Relaxed point defects in Cu2Nb8O21 (C2/m)

Each is one defect in a periodic cell, named by the atoms that it adds and removes. Nearby atoms may have rearranged, and its site needn't be the most stable one. Unless it was free, the lattice is the bulk crystal's, which may come from another functional.

One O vacancy (Cu6Nb24O62, charge +2), relaxed in r2SCAN:
92
Lattice="-1.8122 0 10.0304 10.5738 0 -0.0021 5.2869 9.6492 -0.001" pbc="T T T"
Cu 10.5 1.625 0.021
Cu 5.299 4.825 0.001
Cu 5.232 8.017 0.005
Cu 5.417 1.637 0.119
Cu 10.712 8 0.124
Nb 2.602 3.241 0.618
Nb 7.891 6.408 0.613
Nb 7.793 0.001 0.673
O 2.69 1.162 1.029
O 8.043 8.485 1.024
O 7.952 2.043 1.078
O 4.572 3.222 1.082
O 11.3 3.171 1.081
O 7.943 4.372 1.061
O 13.251 5.277 1.061
O 9.863 6.416 1.083
O 6.016 6.474 1.078
O 13.211 7.604 1.077
O 11.185 9.641 1.147
O 15.127 9.648 1.088
Nb 2.715 -0.001 2.639
O 2.658 3.232 2.74
Nb 7.977 3.2 2.739
O 7.945 6.419 2.736
Nb 13.258 6.449 2.739
O 7.912 0.002 2.755
Nb -0.538 0.003 3.091
O 6.351 2.011 3.115
O 9.578 2.006 3.102
O 6.401 4.398 3.128
O 9.527 4.404 3.109
O 11.684 5.247 3.111
O 4.243 5.252 3.122
O 4.281 7.649 3.093
O 11.633 7.635 3.125
Nb 4.69 3.235 3.157
Nb 9.971 6.42 3.154
O 6.478 8.475 3.224
O 1.201 1.159 3.281
O 4.154 1.191 3.278
Nb 11.263 3.226 3.337
Nb 5.971 6.423 3.334
O 9.432 8.469 3.322
Nb 5.934 0.001 3.407
O 7.956 3.183 4.87
O 2.666 6.455 4.871
O 4.433 3.246 5.023
O 9.722 6.394 5.025
O 14.847 9.645 4.959
O 11.363 3.255 5.129
O 6.077 6.412 5.125
O 6.115 0.005 5.185
O 2.354 1.959 6.719
Nb 8.09 3.219 6.662
Nb 2.802 6.426 6.662
O 7.643 7.695 6.726
Nb 14.622 9.644 6.784
O 4.514 1.175 6.875
O 7.662 1.197 6.91
O 9.809 1.996 6.9
Nb 4.055 3.205 6.879
O 2.373 4.38 6.89
O 9.794 4.398 6.883
O 4.516 5.239 6.89
O 7.655 5.27 6.869
Nb 9.342 6.437 6.874
O 4.517 7.641 6.889
O 9.809 8.462 6.908
O 12.945 8.454 6.884
Nb 2.85 0.001 7.077
Nb 6.067 6.431 7.248
Nb 6.115 0 7.313
Nb 0.779 3.216 7.253
O 6.113 3.215 7.259
O 11.4 6.425 7.258
O 6.089 9.648 7.275
O 2.825 0.001 8.941
O 0.919 2.038 8.918
O 4.173 3.183 8.925
O 8.059 3.231 8.921
O 11.331 4.38 8.927
O 6.066 5.267 8.927
O 2.772 6.414 8.921
O 9.459 6.464 8.925
O 6.192 7.609 8.914
O 6.078 1.165 8.959
O 11.409 8.483 8.962
O 4.124 9.638 8.965
Nb 6.186 3.218 9.37
Nb 11.473 6.428 9.369
Nb 5.996 9.648 9.358
Cu 8.773 4.817 10.01

One O vacancy (Cu6Nb24O62, charge +1, atomic moments summing to 0.9 μB), loosely relaxed in r2SCAN:
92
Lattice="-1.8122 0 10.0304 10.5738 0 -0.0021 5.2869 9.6492 -0.001" pbc="T T T"
Cu 10.503 1.623 0.016
Cu 5.294 4.827 0.002
Cu 5.416 1.638 0.122
Cu 10.712 8 0.128
Nb 2.6 3.224 0.62
Nb 7.891 6.425 0.618
Nb 7.797 0.002 0.666
O 2.722 1.172 1.022
O 8.053 8.479 1.018
O 7.939 2.051 1.07
O 4.578 3.233 1.084
O 11.298 3.171 1.085
O 7.942 4.377 1.059
O 13.253 5.27 1.059
O 9.868 6.405 1.084
O 6.014 6.473 1.081
O 13.199 7.596 1.07
O 11.184 9.641 1.149
O 15.103 9.643 1.051
Nb 2.688 0.002 2.658
O 7.913 0.002 2.743
O 2.658 3.223 2.741
Nb 7.978 3.208 2.735
O 7.945 6.426 2.738
Nb 13.26 6.441 2.734
Nb -0.536 0.003 3.077
O 6.367 2.014 3.121
O 9.573 2.011 3.089
O 6.399 4.4 3.126
O 9.526 4.409 3.112
O 4.241 5.246 3.124
O 11.684 5.245 3.11
O 4.274 7.642 3.083
O 11.646 7.631 3.128
Nb 4.692 3.219 3.155
Nb 9.972 6.438 3.156
O 1.194 1.17 3.328
O 4.185 1.188 3.289
Nb 11.259 3.22 3.343
Nb 5.966 6.43 3.34
O 6.47 8.464 3.269
O 9.461 8.47 3.327
Nb 5.93 0 3.405
O 7.959 3.195 4.87
O 2.667 6.446 4.871
O 4.434 3.258 5.024
O 9.728 6.384 5.029
O 14.912 9.645 4.973
O 11.355 3.272 5.135
O 6.07 6.394 5.132
O 6.129 0.001 5.186
O 2.351 1.966 6.719
Nb 8.088 3.218 6.661
Nb 2.801 6.428 6.662
O 7.64 7.689 6.726
Nb 14.625 9.645 6.776
O 4.511 1.176 6.861
O 7.657 1.203 6.906
O 9.806 2.004 6.902
Nb 4.052 3.203 6.876
O 2.37 4.383 6.892
O 9.789 4.401 6.892
O 4.51 5.237 6.898
O 7.652 5.267 6.872
Nb 9.338 6.438 6.875
O 4.515 7.634 6.891
O 12.941 8.449 6.883
O 9.805 8.46 6.901
Nb 2.844 0.001 7.068
Nb 6.063 6.43 7.25
O 0.811 -0.001 7.277
Nb 0.776 3.218 7.255
O 6.11 3.219 7.257
O 11.397 6.422 7.258
Nb 11.4 9.648 7.3
O 2.839 0.007 8.938
O 6.064 1.169 8.948
O 0.918 2.039 8.91
O 4.167 3.182 8.922
O 8.056 3.232 8.921
O 11.328 4.377 8.931
O 6.061 5.268 8.93
O 2.771 6.409 8.919
O 9.455 6.464 8.924
O 6.195 7.607 8.906
O 11.399 8.48 8.953
O 4.119 9.639 8.958
Nb 6.181 3.221 9.368
Nb 11.471 6.426 9.369
Nb 5.993 9.647 9.369
Cu 8.771 4.814 10.016
Cu 3.426 8.017 10.023

One Cu vacancy (Cu5Nb24O63, charge -1), relaxed in r2SCAN:
92
Lattice="-1.8122 0 10.0304 10.5738 0 -0.0021 5.2869 9.6492 -0.001" pbc="T T T"
Cu 5.3 4.81 0.008
Cu 10.578 8.057 0.008
Nb 7.917 0.018 0.646
Nb 7.86 6.432 0.637
Nb 2.526 3.203 0.653
O 6.011 0.003 1.098
O 2.61 1.169 1.073
O 8.04 2.049 1.069
O 4.561 3.214 1.088
O 11.292 3.354 1.136
O 7.934 4.38 1.07
O 2.748 5.266 1.079
O 5.983 6.43 1.102
O 9.854 6.435 1.081
O 13.154 7.588 1.075
O 7.961 8.486 1.073
O 15.117 9.494 1.12
Nb 2.684 0 2.736
Nb 7.985 3.221 2.73
Nb 13.266 6.433 2.734
O 7.936 0.014 2.776
O 2.649 3.206 2.775
O 7.935 6.434 2.756
Nb 9.994 0.007 3.138
O 4.242 1.195 3.099
O 6.4 2.027 3.106
Nb 4.706 3.219 3.137
O 6.398 4.405 3.146
O 9.523 4.423 3.136
O 11.683 5.247 3.133
Nb 9.994 6.44 3.142
O 4.234 7.621 3.137
O 6.396 8.451 3.143
O 9.527 8.454 3.138
O 1.105 1.187 3.153
O 9.535 2.022 3.159
O 4.242 5.232 3.171
O 11.68 7.623 3.168
Nb 5.957 0.002 3.34
Nb 11.244 3.218 3.348
Nb 5.954 6.43 3.354
O 2.675 0.013 4.888
O 7.947 3.218 4.877
O 2.654 6.421 4.886
O 4.384 3.174 5.016
O 9.665 6.438 5.011
O 4.392 9.598 5.014
O 6.082 0.022 5.136
O 11.387 3.228 5.142
O 6.105 6.433 5.141
Nb 2.801 0.001 6.685
Nb 8.09 3.215 6.671
Nb 2.805 6.427 6.672
O 4.513 1.185 6.913
O 7.655 1.191 6.884
O 2.359 2.032 6.899
O 9.803 2.011 6.88
Nb 4.053 3.212 6.895
O 2.363 4.408 6.9
O 9.807 4.413 6.865
O 4.521 5.221 6.872
O 7.651 5.25 6.872
Nb 9.34 6.432 6.882
O 4.519 7.611 6.876
O 7.655 7.627 6.876
O 9.81 8.444 6.898
O 12.935 8.457 6.858
Nb 4.05 9.648 6.891
O 0.826 0.007 7.253
Nb 0.774 3.219 7.294
O 6.114 3.201 7.252
Nb 6.068 6.432 7.288
O 11.398 6.429 7.266
Nb 11.361 9.647 7.287
O 2.751 0.004 8.931
O 4.202 3.205 8.94
O 8.051 3.345 8.883
O 6.042 5.263 8.945
O 2.777 6.429 8.926
O 9.478 6.43 8.942
O 6.149 7.588 8.948
O 11.392 8.484 8.949
O 4.216 9.502 8.9
O 6.132 1.168 8.95
O 0.748 2.049 8.955
O 0.798 4.381 8.954
Nb 0.85 0.016 9.378
Nb 6.242 3.201 9.371
Nb 11.473 6.43 9.387
Cu 3.477 1.605 10.027
Cu 8.75 4.826 10.017
Cu 3.476 8.028 10.017

One Nb vacancy (Cu6Nb23O63, charge -5), loosely relaxed in r2SCAN:
92
Lattice="-1.8122 0 10.0304 10.5738 0 -0.0021 5.2869 9.6492 -0.001" pbc="T T T"
Cu 5.313 4.822 0.024
Cu 5.629 8.131 0.027
Cu 10.915 1.532 0.074
Nb 7.87 0 0.617
Nb 2.584 3.126 0.644
Nb 7.867 6.538 0.628
O 6.011 0.018 1.092
O 7.969 2.072 1.058
O 4.589 3.208 1.083
O 11.25 3.19 1.108
O 7.904 4.416 1.08
O 2.685 5.236 1.085
O 5.962 6.45 1.113
O 9.865 6.472 1.062
O 13.208 7.578 1.063
O 15.098 9.643 1.129
O 2.62 1.24 1.22
O 7.947 8.424 1.203
O 7.917 0.007 2.729
Nb 7.975 3.248 2.719
Nb 13.264 6.405 2.725
Nb 7.961 9.646 2.733
O 2.652 3.242 2.83
O 7.936 6.428 2.822
O 4.284 1.209 3.122
O 6.426 2.04 3.143
O 9.507 2.05 3.13
Nb 4.71 3.204 3.142
O 9.532 4.427 3.094
O 4.26 5.244 3.124
O 11.666 5.237 3.102
O 9.585 8.457 3.112
Nb 9.944 0.011 3.236
O 1.064 1.186 3.237
O 6.391 4.412 3.158
Nb 9.99 6.459 3.151
O 4.199 7.622 3.154
O 11.715 7.608 3.175
O 6.339 8.465 3.186
Nb 5.97 0.005 3.308
Nb 11.238 3.207 3.36
Nb 5.954 6.452 3.36
O 7.977 3.254 4.888
O 2.656 6.34 4.892
O 8.056 9.607 4.853
O 9.417 0.043 4.981
O 4.435 3.297 5.01
O 9.717 6.377 5.001
O 6.143 0.01 5.1
O 11.355 3.249 5.149
O 6.085 6.426 5.148
Nb 8.112 3.205 6.692
Nb 2.81 6.431 6.691
O 4.582 1.222 6.803
O 2.405 2.059 6.782
O 4.504 7.597 6.848
O 9.882 8.405 6.796
Nb 8.062 9.644 6.755
O 7.644 1.212 6.864
Nb 4.077 3.205 6.891
O 9.818 4.405 6.884
O 4.527 5.234 6.935
O 7.661 5.235 6.884
Nb 9.354 6.423 6.903
O 7.683 7.589 6.891
O 12.925 8.429 6.854
O 6.083 9.645 6.899
O 9.814 2.04 6.98
O 2.38 4.41 6.956
Nb 4.166 9.631 7.033
Nb 11.381 9.643 7.25
O 6.125 3.229 7.272
O 11.406 6.404 7.275
Nb 6.083 6.456 7.346
Nb 0.817 3.185 7.357
O 8.304 9.592 8.708
O -1.332 0.038 8.899
O 6.086 1.167 8.945
O 1.087 2.089 8.95
O 4.194 3.232 8.933
O 8.052 3.242 8.936
O 2.753 6.403 8.946
O 9.465 6.424 8.927
O 6.001 7.583 8.924
O 11.383 8.473 8.947
O 11.258 4.398 8.978
O 6.149 5.249 8.969
Nb 6.181 3.216 9.387
Nb 11.457 6.425 9.388
Cu 2.957 1.489 9.857
Cu 8.754 4.827 10.017
Cu 8.304 8.149 9.964

One Nb vacancy (Cu6Nb23O63, charge -4, atomic moments summing to 1 μB), loosely relaxed in r2SCAN:
92
Lattice="-1.8122 0 10.0304 10.5738 0 -0.0021 5.2869 9.6492 -0.001" pbc="T T T"
Cu 5.206 4.793 0.023
Cu 10.986 1.504 0.137
Cu 5.676 8.19 0.141
Nb 7.872 0.012 0.609
Nb 7.804 6.516 0.627
Nb 2.584 3.172 0.664
O 9.833 6.426 1.04
O 9.809 0.011 1.122
O 6.001 0.197 1.066
O 8.022 2.084 1.062
O 4.594 3.209 1.109
O 11.252 3.172 1.127
O 7.826 4.415 1.089
O 13.239 5.26 1.089
O 5.914 6.464 1.112
O 13.168 7.598 1.058
O 2.646 1.247 1.186
O 7.865 8.423 1.176
Nb 2.66 0 2.687
O 7.904 0.011 2.723
Nb 7.966 3.254 2.729
Nb 13.257 6.423 2.735
O 2.646 3.253 2.831
O 7.914 6.438 2.799
O 9.579 8.471 3.035
O 4.27 1.219 3.125
O 9.525 4.432 3.08
O 11.66 5.249 3.118
O 4.248 5.25 3.128
Nb 9.987 6.469 3.099
O 4.19 7.637 3.142
O 1.066 1.191 3.221
O 6.42 2.053 3.152
O 9.502 2.051 3.158
Nb 4.707 3.214 3.173
O 6.387 4.422 3.2
O 11.699 7.622 3.168
O 6.33 8.479 3.199
Nb 5.957 0.02 3.306
Nb 9.933 0.023 3.253
Nb 11.233 3.213 3.372
Nb 5.944 6.46 3.373
O 8.07 9.603 4.825
O 7.99 3.237 4.904
O 2.662 6.367 4.905
O 9.446 0.033 5.007
O 4.428 3.291 5.025
O 9.662 6.399 4.953
O 6.15 0.021 5.093
O 11.362 3.24 5.162
O 6.064 6.444 5.159
Nb 8.127 3.197 6.706
Nb 2.82 6.431 6.706
Nb 8.069 9.634 6.68
O 4.585 1.214 6.8
O 2.415 2.047 6.765
O 9.831 4.406 6.841
Nb 9.373 6.413 6.844
O 7.702 7.583 6.817
O 9.894 8.409 6.78
O 7.683 1.199 6.889
Nb 4.084 3.199 6.918
O 4.526 5.229 6.913
O 7.668 5.227 6.901
O 12.943 8.431 6.873
O 6.111 9.64 6.894
O 2.372 4.409 6.969
O 4.519 7.593 6.952
O 9.852 2.037 7.062
Nb 4.181 9.621 7.065
Nb 11.386 9.645 7.249
O 6.134 3.215 7.268
Nb 6.108 6.439 7.344
O 11.397 6.402 7.267
Nb 0.84 3.184 7.365
O 8.341 9.552 8.709
O -1.244 0.031 8.939
O 6.101 1.168 8.946
O 4.206 3.227 8.933
O 8.051 3.277 8.93
O 2.709 6.333 8.943
O 9.437 6.461 8.903
O 6.252 7.565 8.929
O 11.382 8.475 8.943
O 1.354 2.175 9.005
O 11.114 4.379 8.988
O 6.046 5.241 8.971
Nb 6.184 3.218 9.395
Nb 11.422 6.429 9.384
Cu 8.279 7.969 9.696
Cu 2.917 1.309 9.929
Cu 8.679 4.811 10.009

One interstitial O atom (Cu6Nb24O64, charge -2), loosely relaxed in r2SCAN:
94
Lattice="-1.8122 0 10.0304 10.5738 0 -0.0021 5.2869 9.6492 -0.001" pbc="T T T"
Cu 5.333 1.684 0.007
Cu 10.54 4.735 0.022
Nb 2.564 3.277 0.638
Nb 7.825 6.407 0.652
Nb 13.078 9.496 0.654
O 9.906 0.1 1.117
O 2.679 1.197 1.084
O 8.017 2.023 1.095
O 11.264 3.188 1.112
O 4.554 3.292 1.095
O 7.854 4.354 1.079
O 13.077 5.343 1.055
O 9.804 6.368 1.072
O 5.973 6.465 1.132
O 13.871 7.558 1.135
O 7.929 8.498 1.088
O 5.965 0.307 1.231
Nb 2.701 0.022 2.743
Nb 7.986 3.18 2.737
Nb 13.32 6.458 2.748
O 2.65 3.26 2.752
O 7.941 6.433 2.77
O 13.238 9.605 2.758
O 11.7 7.63 2.974
O 9.523 4.419 3.114
O 4.271 5.255 3.083
Nb 10.01 6.432 3.149
O 9.54 8.462 3.113
Nb 4.735 9.645 3.088
O 1.138 1.199 3.171
O 4.225 1.234 3.178
O 6.401 2.042 3.208
O 9.55 2.032 3.169
Nb 4.722 3.232 3.152
O 6.409 4.405 3.189
O 11.685 5.254 3.162
O 6.423 8.46 3.15
Nb 5.952 0.005 3.321
Nb 11.253 3.231 3.358
Nb 5.978 6.442 3.378
O 4.272 7.652 3.379
O 7.966 3.176 4.892
O 2.649 6.37 4.893
O 7.983 9.615 4.915
O 9.72 0.124 5.009
O 4.332 3.285 5.003
O 9.724 6.482 4.999
O 0.838 3.194 5.145
O 11.347 9.616 5.132
O 6.134 6.406 5.167
O 12.986 8.475 6.649
Nb 2.83 0.006 6.713
Nb 8.106 3.216 6.679
Nb 2.817 6.44 6.701
Nb -1.203 -0.001 6.824
O 4.539 1.193 6.844
O 9.827 4.399 6.77
O 7.644 5.222 6.846
O 7.659 1.202 6.924
O 2.37 2.025 6.903
O 9.809 2.028 6.943
Nb 4.06 3.196 6.882
O 2.367 4.41 6.873
O 4.53 5.225 6.907
Nb 9.332 6.424 6.912
O 4.546 7.623 6.857
O 7.657 7.625 6.914
O 9.817 8.452 7.078
O 0.83 0.006 7.27
O 6.099 3.192 7.273
Nb 0.79 3.252 7.299
Nb 6.072 6.41 7.303
O 11.39 6.506 7.279
Nb 11.426 9.623 7.298
O 9.416 6.065 8.815
O 2.729 0.093 8.945
O 8.028 3.171 8.925
O 4.159 3.253 8.939
O 0.814 4.418 8.94
O 2.772 6.367 8.883
O 12.082 8.592 8.906
O 4.188 9.635 8.925
O 5.918 1.116 8.983
O 0.805 2.088 8.97
O 6.121 5.24 8.964
O 6.065 7.586 8.954
Nb 0.837 0.036 9.391
Nb 6.141 3.159 9.402
Nb 11.381 6.575 9.38
Cu 8.679 1.605 10.01
Cu 3.34 4.868 10.009
O 10.107 8.019 9.956
Cu 3.397 8.053 10.002
Cu 8.234 8.054 9.998

One interstitial O atom (Cu6Nb24O64, charge -1, atomic moments summing to 1 μB), loosely relaxed in r2SCAN:
94
Lattice="-1.8122 0 10.0304 10.5738 0 -0.0021 5.2869 9.6492 -0.001" pbc="T T T"
Cu 5.311 1.68 0.012
Cu 10.523 4.735 0.02
Cu 10.057 8.069 0.039
Nb 2.555 3.278 0.641
Nb 7.827 6.39 0.655
Nb 13.067 9.511 0.659
O 9.912 0.079 1.097
O 2.668 1.195 1.084
O 8.01 2.023 1.092
O 11.262 3.187 1.107
O 4.555 3.28 1.097
O 7.855 4.352 1.076
O 13.083 5.345 1.053
O 9.816 6.371 1.067
O 5.981 6.487 1.116
O 13.85 7.562 1.13
O 8.006 8.499 1.068
O 5.956 0.317 1.237
Nb 2.713 0.028 2.747
Nb 7.989 3.179 2.738
O 2.652 3.262 2.749
Nb 13.32 6.458 2.745
O 7.948 6.432 2.764
O 13.244 9.612 2.752
O 11.705 7.632 2.982
O 9.528 4.421 3.11
O 4.273 5.26 3.08
O 6.431 8.46 3.111
O 9.547 8.461 3.125
Nb 4.745 9.646 3.086
O 1.144 1.197 3.179
O 4.228 1.235 3.183
O 6.403 2.046 3.216
O 9.557 2.027 3.156
Nb 4.726 3.236 3.15
O 6.411 4.411 3.184
O 11.692 5.256 3.161
Nb 10.016 6.43 3.16
Nb 5.959 0.008 3.332
Nb 11.258 3.232 3.36
Nb 5.983 6.443 3.381
O 4.278 7.656 3.362
O 7.974 3.179 4.888
O 2.657 6.378 4.891
O 7.979 9.607 4.916
O 9.719 0.111 4.997
O 4.322 3.287 4.998
O 9.744 6.48 5.006
O 0.84 3.201 5.147
O 11.353 9.618 5.139
O 6.135 6.426 5.166
Nb 2.827 0.005 6.711
Nb 8.105 3.213 6.676
Nb 2.819 6.437 6.689
O 12.987 8.474 6.66
Nb -1.204 0.001 6.809
O 4.537 1.189 6.842
O 9.827 4.397 6.78
O 7.643 5.224 6.844
O 7.659 1.199 6.922
O 2.368 2.025 6.906
O 9.81 2.023 6.932
Nb 4.062 3.195 6.874
O 2.372 4.414 6.882
O 4.533 5.227 6.899
Nb 9.331 6.421 6.91
O 4.545 7.624 6.884
O 7.659 7.623 6.916
O 9.82 8.447 7.079
O 0.825 0.006 7.27
O 6.098 3.19 7.269
Nb 0.79 3.253 7.298
Nb 6.075 6.409 7.304
O 11.399 6.498 7.288
Nb 11.422 9.624 7.292
O 9.42 6.064 8.817
O 4.159 3.243 8.937
O 8.027 3.173 8.923
O 0.839 4.418 8.946
O 2.789 6.391 8.92
O 12.064 8.578 8.914
O 4.182 9.634 8.922
O 2.718 0.083 8.957
O 5.922 1.109 8.982
O 0.788 2.089 8.969
O 6.103 5.241 8.962
O 6.108 7.589 8.971
Nb 0.812 0.05 9.385
Nb 6.139 3.156 9.396
Nb 11.357 6.569 9.378
Cu 8.661 1.609 10.011
Cu 3.304 4.839 9.983
Cu 3.322 8.036 9.987
O 10.086 8.029 9.964

One interstitial Nb atom (Cu6Nb25O63, charge +5), loosely relaxed in r2SCAN:
94
Lattice="-1.8122 0 10.0304 10.5738 0 -0.0021 5.2869 9.6492 -0.001" pbc="T T T"
Cu 10.663 1.62 -0.002
Cu 5.424 8.066 0.04
Cu 5.47 4.768 0.126
Nb 2.551 3.233 0.617
Nb 7.749 6.455 0.589
Nb 7.92 0.034 0.68
O 2.87 5.29 1.031
O 9.87 6.485 0.986
O 7.945 8.485 1.04
O 5.934 0.002 1.092
O 9.833 0.015 1.054
O 2.556 1.178 1.054
O 7.879 2.103 1.102
O 4.546 3.162 1.076
O 11.251 3.266 1.087
O 8.021 4.449 1.082
O 5.886 6.426 1.094
O 13.04 7.584 1.07
Nb 2.607 0.013 2.703
O 7.9 0.057 2.73
O 2.612 3.284 2.728
Nb 13.271 6.402 2.704
O 7.887 6.477 2.729
Nb 7.934 3.263 2.754
Nb 9.869 6.426 2.921
O 11.623 5.314 2.982
Nb 5.848 0.142 3.063
O 4.16 1.245 3.104
O 6.329 2.073 3.143
O 9.506 2.068 3.128
Nb 4.643 3.267 3.136
O 6.343 4.462 3.122
O 4.153 7.675 3.102
O 6.317 8.486 3.06
O 9.505 8.491 3.082
Nb 9.947 0.067 3.173
O 1.074 1.227 3.192
O 9.465 4.472 3.225
Nb 11.218 3.265 3.348
O 4.175 5.281 3.277
O 11.652 7.68 3.301
Nb 5.893 6.484 3.374
O 7.938 9.591 4.83
O 7.896 3.136 4.877
O 4.367 3.189 5.011
O 9.916 6.533 4.984
O 13.077 6.52 5.005
O 14.898 9.581 5.014
O 11.417 3.326 5.132
O 6.088 6.558 5.147
O 11.458 9.589 5.053
Nb 11.513 7.683 5.333
Nb 8.085 9.63 6.605
Nb 8.077 3.157 6.654
O 9.997 8.371 6.727
O 2.37 1.999 6.813
O 9.834 1.98 6.844
O 9.773 4.37 6.839
O 4.628 5.185 6.847
O 7.622 5.201 6.766
O 12.847 8.381 6.792
O 4.509 1.128 6.857
Nb 4.096 3.151 6.87
Nb 2.982 6.288 6.929
Nb 9.29 6.302 6.891
O 7.748 7.602 6.872
Nb 4.108 9.631 6.897
O 7.691 1.123 6.99
O 2.444 4.373 6.963
O 4.513 7.597 6.955
O 11.425 6.382 7.111
O 6.134 9.615 7.226
O 6.121 3.121 7.268
Nb 0.801 3.197 7.251
Nb 6.137 6.464 7.268
Nb 6.072 0.144 7.422
O 2.84 0.019 8.856
O 0.842 2.056 8.91
O 8.051 3.192 8.915
O 4.203 3.276 8.938
O 11.332 4.419 8.909
O 6.163 5.29 8.912
O 9.473 6.443 8.862
O 2.738 6.487 8.91
O 6.174 7.618 8.918
O 4.216 9.618 8.941
O 5.978 1.214 9.038
O 11.389 8.508 8.961
Nb 0.953 0.017 9.365
Nb 6.194 3.264 9.409
Nb 11.417 6.446 9.397
Cu 3.286 1.652 9.898
Cu 8.816 4.823 9.982
Cu 8.66 8.084 9.959

One interstitial Nb atom (Cu6Nb25O63, charge +4, atomic moments summing to 0.9 μB), loosely relaxed in r2SCAN:
94
Lattice="-1.8122 0 10.0304 10.5738 0 -0.0021 5.2869 9.6492 -0.001" pbc="T T T"
Cu 10.643 1.621 0.004
Cu 5.373 8.062 0.03
Cu 5.469 4.774 0.109
Nb 2.554 3.237 0.617
Nb 7.76 6.449 0.599
Nb 7.896 0.023 0.664
O 2.867 5.289 1.03
O 9.868 6.489 1.002
O 7.93 8.485 1.046
O 5.939 0.032 1.106
O 9.822 0.018 1.055
O 2.573 1.18 1.055
O 7.887 2.092 1.095
O 4.55 3.17 1.076
O 11.253 3.266 1.083
O 8.02 4.436 1.079
O 5.894 6.428 1.088
O 13.03 7.585 1.068
Nb 2.615 0.013 2.705
O 7.902 0.046 2.736
Nb 7.935 3.249 2.749
O 2.616 3.275 2.728
Nb 13.272 6.403 2.71
O 7.891 6.466 2.733
O 11.622 5.302 2.975
Nb 9.882 6.422 2.954
Nb 5.859 0.108 3.123
O 4.171 1.235 3.111
O 6.336 2.065 3.144
O 9.506 2.063 3.132
Nb 4.654 3.256 3.132
O 6.351 4.453 3.118
O 4.166 7.669 3.094
O 6.325 8.481 3.07
O 9.501 8.481 3.086
Nb 9.947 0.057 3.17
O 1.072 1.225 3.17
O 9.468 4.463 3.214
Nb 11.219 3.26 3.343
O 4.188 5.272 3.255
O 11.659 7.675 3.299
Nb 5.899 6.475 3.369
O 7.923 9.607 4.827
O 7.904 3.149 4.876
O 4.36 3.193 5.008
O 9.904 6.513 4.995
O 13.11 6.483 4.952
O 14.917 9.591 5.015
O 11.417 3.32 5.127
O 6.084 6.534 5.142
O 11.489 9.637 5.097
Nb 11.54 7.678 5.371
Nb 8.087 9.634 6.604
Nb 8.087 3.166 6.655
O 9.905 8.394 6.719
O 2.369 2.008 6.82
O 9.844 1.992 6.845
O 9.777 4.384 6.843
O 4.618 5.186 6.844
O 7.617 5.204 6.772
O 12.906 8.399 6.81
O 4.507 1.141 6.858
Nb 4.091 3.158 6.867
O 2.434 4.39 6.949
Nb 2.969 6.316 6.884
Nb 9.268 6.331 6.885
O 4.53 7.601 6.946
O 7.701 7.607 6.869
Nb 4.114 9.64 6.907
O 7.708 1.149 6.983
O 11.405 6.418 7.125
O 6.132 9.625 7.243
O 6.121 3.127 7.266
Nb 0.801 3.211 7.253
Nb 6.121 6.45 7.278
Nb 6.085 0.127 7.37
O 2.835 0.011 8.864
O 0.841 2.062 8.915
O 8.055 3.2 8.914
O 4.202 3.267 8.936
O 11.337 4.422 8.909
O 6.163 5.281 8.92
O 9.465 6.437 8.864
O 2.733 6.477 8.898
O 6.155 7.611 8.93
O 11.378 8.498 8.939
O 4.214 9.624 8.948
O 5.998 1.198 9.021
Nb 0.951 0.015 9.369
Nb 6.195 3.245 9.402
Nb 11.416 6.45 9.392
Cu 3.296 1.644 9.915
Cu 8.819 4.828 9.987
Cu 8.655 8.088 9.974

O in place of one Cu atom (Cu5Nb24O64, charge -1), loosely relaxed in r2SCAN:
93
Lattice="-1.8122 0 10.0304 10.5738 0 -0.0021 5.2869 9.6492 -0.001" pbc="T T T"
Cu 5.32 4.757 0.011
Nb 7.931 0.047 0.641
Nb 2.519 3.222 0.65
Nb 7.904 6.444 0.634
O 9.899 0.797 1.033
O 6.04 0.027 1.067
O 2.561 1.184 1.066
O 7.791 2.129 1.072
O 4.555 3.183 1.084
O 11.288 3.396 1.146
O 8.083 4.424 1.07
O 2.801 5.275 1.069
O 6.019 6.353 1.09
O 9.892 6.485 1.077
O 13.08 7.584 1.063
O 7.985 8.505 1.057
O 15.192 8.959 1.051
Nb 2.681 0.024 2.723
O 7.984 0.031 2.729
Nb 7.984 3.256 2.743
Nb 13.272 6.444 2.728
O 2.649 3.225 2.768
O 7.951 6.468 2.751
Nb 9.998 0.038 3.103
O 4.25 1.208 3.062
Nb 4.71 3.231 3.129
O 6.399 4.428 3.093
O 11.688 5.272 3.106
Nb 10.006 6.472 3.128
O 6.395 8.472 3.109
O 9.539 8.486 3.119
O 1.105 1.217 3.175
O 6.408 2.042 3.194
O 9.51 2.085 3.232
O 9.529 4.468 3.173
O 4.25 5.242 3.168
O 4.229 7.622 3.192
O 11.698 7.654 3.186
Nb 5.958 0.025 3.332
Nb 5.955 6.451 3.34
Nb 11.238 3.248 3.357
O 2.695 0.027 4.871
O 7.921 3.295 4.898
O 2.639 6.399 4.874
O 4.36 3.18 4.997
O 9.681 6.491 5.009
O 4.44 9.643 4.966
O 6.072 0.023 5.126
O 11.406 3.273 5.147
O 6.136 6.427 5.123
Nb 2.813 0.022 6.67
Nb 8.09 3.241 6.685
Nb 2.806 6.436 6.656
Nb -1.223 0.021 6.85
O 4.529 5.238 6.843
O 4.529 7.628 6.837
O 7.662 7.651 6.848
O 12.95 8.478 6.813
O 4.527 1.202 6.898
O 7.661 1.209 6.862
O 2.364 2.044 6.895
O 9.807 2.031 6.855
Nb 4.058 3.227 6.88
O 2.368 4.42 6.896
O 9.811 4.436 6.866
O 7.661 5.276 6.898
Nb 9.349 6.456 6.863
O 9.82 8.47 6.944
O 0.837 0.027 7.231
O 6.109 3.226 7.247
Nb 6.092 0.018 7.29
Nb 0.78 3.24 7.287
Nb 6.076 6.447 7.27
O 11.401 6.455 7.258
O 4.221 9.499 8.848
O 2.749 0.021 8.92
O 0.733 2.063 8.946
O 4.187 3.209 8.92
O 8.032 3.353 8.895
O 0.791 4.392 8.948
O 6.015 5.285 8.938
O 2.773 6.343 8.886
O 9.487 6.453 8.932
O 6.17 7.605 8.926
O 6.124 1.192 8.951
O 11.501 8.503 8.954
Nb 0.854 0.038 9.364
Nb 6.215 3.236 9.377
Nb 11.47 6.444 9.382
Cu 3.719 7.819 9.784
Cu 3.425 1.605 10.008
Cu 8.809 4.851 10
Cu 8.831 8.082 10.024
